Relaxed structures from a DFT study of the reaction AlH3(N(CH3)3)* → AlH2(N(CH3)3)* + H* on Al/Sc-terminated Al3Sc(111) precovered with 16.4 Al per nm²

They can include metastable forms and reference structures, such as a clean host or a free molecule. Learned potentials proposed many of the starting structures, and made any amorphous part.

A slab (Al67Sc16), relaxed in rev-vdW-DF2 with the first 32 atoms held:
83
Lattice="11.5808 0 0 -5.7904 10.0292 0 0 0 30" pbc="T T F"
Sc 0 0 6
Al 2.895 0 6
Sc 5.79 0 6
Al 8.686 0 6
Al -1.448 2.507 6
Al 1.448 2.507 6
Al 4.343 2.507 6
Al 7.238 2.507 6
Sc -2.895 5.015 6
Al 0 5.015 6
Sc 2.895 5.015 6
Al 5.79 5.015 6
Al -4.343 7.522 6
Al -1.448 7.522 6
Al 1.448 7.522 6
Al 4.343 7.522 6
Al 1.448 0.836 8.364
Al 4.343 0.836 8.364
Al 7.238 0.836 8.364
Al 10.133 0.836 8.364
Sc 0 3.343 8.364
Al 2.895 3.343 8.364
Sc 5.79 3.343 8.364
Al 8.686 3.343 8.364
Al -1.448 5.85 8.364
Al 1.448 5.85 8.364
Al 4.343 5.85 8.364
Al 7.238 5.85 8.364
Sc -2.895 8.358 8.364
Al 0 8.358 8.364
Sc 2.895 8.358 8.364
Al 5.79 8.358 8.364
Al 5.782 1.669 10.722
Al -1.445 4.172 10.73
Al 1.423 4.183 10.727
Al 4.331 4.179 10.695
Al 7.22 4.165 10.717
Al -2.901 6.693 10.696
Al 2.89 6.718 10.731
Sc 5.794 6.687 10.728
Al -1.474 9.19 10.728
Al 1.456 9.188 10.732
Al -0.008 1.66 10.784
Sc 2.886 1.678 10.751
Sc 8.669 1.673 10.793
Sc -0.005 6.686 10.786
Al -4.364 9.22 10.785
Al 4.36 9.214 10.773
Sc 2.912 5.035 13.008
Sc 8.635 5.039 13.002
Sc -0.004 10.002 13.024
Al 4.364 2.482 13.077
Al 1.442 2.575 13.14
Al 10.086 2.56 13.101
Al 5.753 4.985 13.075
Al -1.488 7.518 13.118
Al 4.363 7.517 13.108
Al -4.319 7.568 13.094
Al 1.454 7.536 13.215
Al 2.88 10.027 13.152
Al 2.913 0.01 13.254
Al 0.006 5.034 13.263
Sc 0.006 0.044 13.355
Al 7.23 2.507 13.367
Al -0.246 2.565 15.449
Al -2.838 6.609 15.438
Al 4.665 0.855 15.539
Al 4.278 3.493 15.547
Al 4.114 6.114 15.503
Al 3.882 8.806 15.498
Al 1.443 9.817 15.534
Al 8.953 3.747 15.558
Al 1.768 4.372 15.574
Al 6.588 5.007 15.643
Al 6.25 7.737 15.613
Al -0.674 8.203 15.589
Al 2.155 1.71 15.675
Al 1.701 7.065 15.973
Al -0.55 5.439 16.061
Al -3.167 9.2 16.15
Al 6.764 2.364 16.216
Al 9.271 1.236 16.523
Al 0.13 0.154 16.712
